Relaxed structures: Pm-3m VIr3(110) on Im-3m W(110)

2 cells of VIr3(110) on 6 of W(110), with [1-10] along [1-1-1]; the film is strained by +1.8% and +1.8% in the plane and −0.6% along its normal. The learned potential PET-MAD placed the film on the substrate, for up to three pairs of terminations. DFT then relaxed up to 6 Å on each side of the interface, with the rest of the substrate held and the rest of the film rigid, and the same atoms of each slab alone.

The interface (30 Ir, 10 V and 36 W atoms), relaxed in r2SCAN+rVV10:
76
Lattice="-5.4713 0 0 0 -7.7376 0 0 0 38.4" pbc="T T F"
W -4.559 -6.445 6.734
W -1.823 -6.445 6.734
W -5.47 -3.866 6.734
W -2.735 -3.866 6.734
W -3.647 -1.287 6.734
W -0.911 -1.287 6.734
W -5.47 -7.736 8.885
W -2.734 -7.736 8.885
W -3.646 -5.157 8.885
W -0.911 -5.157 8.885
W -4.558 -2.578 8.885
W -1.823 -2.578 8.885
W -4.559 -6.448 11.113
W -1.824 -6.448 11.113
W -2.736 -3.869 11.113
W 0 -3.869 11.113
W -3.647 -1.29 11.113
W -0.912 -1.29 11.113
W -3.65 -5.152 13.345
W -0.912 -5.151 13.344
W -2.733 -0.007 13.345
W 0 -0.008 13.344
W -4.56 -2.578 13.354
W -1.823 -2.581 13.354
W -4.556 -6.45 15.546
W -1.828 -6.446 15.546
W -5.452 -3.868 15.605
W -2.713 -3.864 15.597
W -3.67 -1.295 15.597
W -0.931 -1.291 15.605
W -0.098 -7.727 17.749
W -0.814 -5.17 17.747
W -2.834 -7.707 17.781
W -3.548 -5.19 17.78
W -4.53 -2.58 17.893
W -1.855 -2.58 17.895
Ir -4.744 -4.474 19.868
Ir -1.994 -4.45 19.905
Ir -4.388 -0.717 19.904
Ir -1.638 -0.692 19.868
V -3.191 -6.452 20.927
V -3.191 -2.584 21.099
Ir -0.455 -6.452 21.189
Ir -0.455 -2.583 21.256
Ir -4.535 -4.537 22.512
Ir -1.784 -4.542 22.538
Ir -4.597 -0.625 22.537
Ir -1.845 -0.629 22.512
V -0.455 -6.452 23.768
Ir -3.19 -2.583 23.849
V -0.456 -2.583 23.771
Ir -3.191 -6.452 23.875
Ir -4.559 -4.518 25.17
Ir -1.823 -4.518 25.171
Ir -4.559 -0.649 25.17
Ir -1.823 -0.649 25.171
V -3.192 -6.453 26.506
Ir -0.456 -6.451 26.506
V -3.192 -2.584 26.506
Ir -0.456 -2.582 26.506
Ir -4.563 -4.517 27.852
Ir -1.819 -4.518 27.852
Ir -4.563 -0.648 27.852
Ir -1.819 -0.649 27.852
Ir -3.19 -6.45 29.157
V -0.456 -6.452 29.157
Ir -3.19 -2.581 29.157
V -0.456 -2.583 29.157
Ir -4.544 -4.519 30.591
Ir -1.837 -4.519 30.594
Ir -4.544 -0.65 30.591
Ir -1.837 -0.65 30.594
V -3.192 -6.452 31.596
V -3.192 -2.583 31.596
Ir -0.455 -6.451 31.669
Ir -0.455 -2.582 31.669

The strained slab of Pm-3m VIr3(110) alone (30 Ir and 10 V atoms), relaxed in r2SCAN+rVV10:
40
Lattice="-5.4713 0 0 0 -7.7376 0 0 0 25.6" pbc="T T F"
Ir -4.491 -4.518 6.951
Ir -1.891 -4.519 6.952
Ir -4.491 -0.649 6.951
Ir -1.891 -0.65 6.952
V -3.192 -6.453 8.074
V -3.192 -2.584 8.074
Ir -0.455 -6.452 8.195
Ir -0.455 -2.583 8.195
Ir -4.574 -4.518 9.524
Ir -1.808 -4.518 9.525
Ir -4.574 -0.649 9.524
Ir -1.808 -0.649 9.525
V -0.456 -6.453 10.806
V -0.456 -2.584 10.806
Ir -3.192 -6.452 10.868
Ir -3.192 -2.583 10.868
Ir -4.56 -4.518 12.162
Ir -1.824 -4.518 12.164
Ir -4.56 -0.649 12.162
Ir -1.824 -0.649 12.164
V -3.193 -6.453 13.499
Ir -0.457 -6.451 13.498
V -3.193 -2.584 13.499
Ir -0.457 -2.582 13.498
Ir -4.564 -4.517 14.844
Ir -1.82 -4.518 14.844
Ir -4.564 -0.649 14.844
Ir -1.82 -0.649 14.844
Ir -3.191 -6.45 16.149
V -0.457 -6.452 16.149
Ir -3.191 -2.582 16.149
V -0.457 -2.583 16.149
Ir -4.545 -4.519 17.584
Ir -1.838 -4.519 17.587
Ir -4.545 -0.65 17.584
Ir -1.838 -0.65 17.587
V -3.194 -6.452 18.588
V -3.194 -2.583 18.588
Ir -0.456 -6.451 18.661
Ir -0.456 -2.582 18.661

The interface (30 Ir, 10 V and 36 W atoms), relaxed in r2SCAN+rVV10:
76
Lattice="-5.4713 0 0 0 -7.7376 0 0 0 38.4" pbc="T T F"
W -4.559 -6.445 6.733
W -1.823 -6.445 6.733
W -5.47 -3.866 6.733
W -2.735 -3.866 6.733
W -3.647 -1.287 6.733
W -0.911 -1.287 6.733
W -5.47 -7.736 8.884
W -2.734 -7.736 8.884
W -3.646 -5.157 8.884
W -0.911 -5.157 8.884
W -4.558 -2.578 8.884
W -1.823 -2.578 8.884
W -4.559 -6.448 11.113
W -1.824 -6.448 11.113
W -2.736 -3.869 11.113
W 0 -3.869 11.113
W -3.647 -1.29 11.113
W -0.912 -1.29 11.113
W -0.908 -5.168 13.349
W -4.565 -2.57 13.34
W -1.825 -2.567 13.331
W -5.467 -7.722 13.353
W -2.73 -7.726 13.355
W -3.641 -5.165 13.351
W -2.74 -3.887 15.524
W -0.002 -3.867 15.52
W -4.536 -6.458 15.644
W -3.655 -1.258 15.56
W -0.923 -1.251 15.583
W -1.797 -6.456 15.655
W -4.609 -2.601 17.663
W -1.916 -2.594 17.652
W -3.532 -5.104 17.844
W -0.754 -5.07 17.809
W -2.767 -0.052 17.962
W -5.456 -0.044 17.973
Ir -1.496 -6.269 19.851
Ir -1.106 -2.346 19.895
V -4.215 -6.261 19.976
V -3.869 -2.321 19.95
Ir -5.436 -4.335 21.051
Ir -2.696 -4.259 21.053
Ir -2.696 -0.481 21.076
Ir -5.443 -0.364 21.064
Ir -4.032 -6.226 22.491
V -1.258 -6.218 22.467
Ir -4.09 -2.353 22.496
V -1.417 -2.352 22.54
Ir -5.443 -4.294 23.752
Ir -2.684 -4.287 23.752
Ir -5.437 -0.419 23.77
Ir -2.694 -0.429 23.774
V -4.068 -6.225 25.113
Ir -1.332 -6.223 25.113
V -4.068 -2.356 25.113
Ir -1.332 -2.354 25.113
Ir -5.435 -4.29 26.449
Ir -2.699 -4.29 26.447
Ir -5.435 -0.422 26.449
Ir -2.699 -0.421 26.447
Ir -4.067 -6.223 27.767
V -1.328 -6.225 27.82
Ir -4.067 -2.354 27.767
V -1.328 -2.357 27.82
Ir -5.446 -4.293 29.097
Ir -2.688 -4.289 29.098
Ir -5.446 -0.424 29.097
Ir -2.688 -0.42 29.098
Ir -1.33 -6.223 30.424
Ir -1.33 -2.354 30.424
V -4.06 -6.222 30.57
V -4.06 -2.353 30.57
Ir -5.366 -4.289 31.671
Ir -2.759 -4.291 31.675
Ir -5.366 -0.42 31.671
Ir -2.759 -0.422 31.675

The strained slab of Pm-3m VIr3(110) alone (30 Ir and 10 V atoms), relaxed in r2SCAN+rVV10:
40
Lattice="-5.4713 0 0 0 -7.7376 0 0 0 25.6" pbc="T T F"
Ir -1.315 -6.192 6.95
Ir -1.315 -2.323 6.95
V -4.05 -6.191 7.022
V -4.05 -2.322 7.022
Ir -5.398 -4.258 8.011
Ir -2.705 -4.258 8.009
Ir -5.398 -0.389 8.011
Ir -2.705 -0.389 8.009
Ir -4.052 -6.191 9.441
Ir -4.052 -2.322 9.441
V -1.313 -6.191 9.461
V -1.313 -2.322 9.461
Ir -5.423 -4.257 10.757
Ir -2.68 -4.257 10.757
Ir -5.423 -0.388 10.757
Ir -2.68 -0.388 10.757
V -4.052 -6.192 12.101
Ir -1.316 -6.19 12.101
V -4.052 -2.323 12.101
Ir -1.316 -2.321 12.101
Ir -5.418 -4.258 13.437
Ir -2.683 -4.257 13.435
Ir -5.418 -0.389 13.437
Ir -2.683 -0.388 13.435
Ir -4.051 -6.19 14.755
V -1.312 -6.192 14.809
Ir -4.051 -2.321 14.755
V -1.312 -2.324 14.809
Ir -5.429 -4.26 16.085
Ir -2.672 -4.256 16.086
Ir -5.429 -0.391 16.085
Ir -2.672 -0.387 16.086
Ir -1.313 -6.19 17.413
Ir -1.313 -2.321 17.413
V -4.044 -6.189 17.558
V -4.044 -2.32 17.558
Ir -5.349 -4.256 18.66
Ir -2.743 -4.258 18.663
Ir -5.349 -0.387 18.66
Ir -2.743 -0.389 18.663
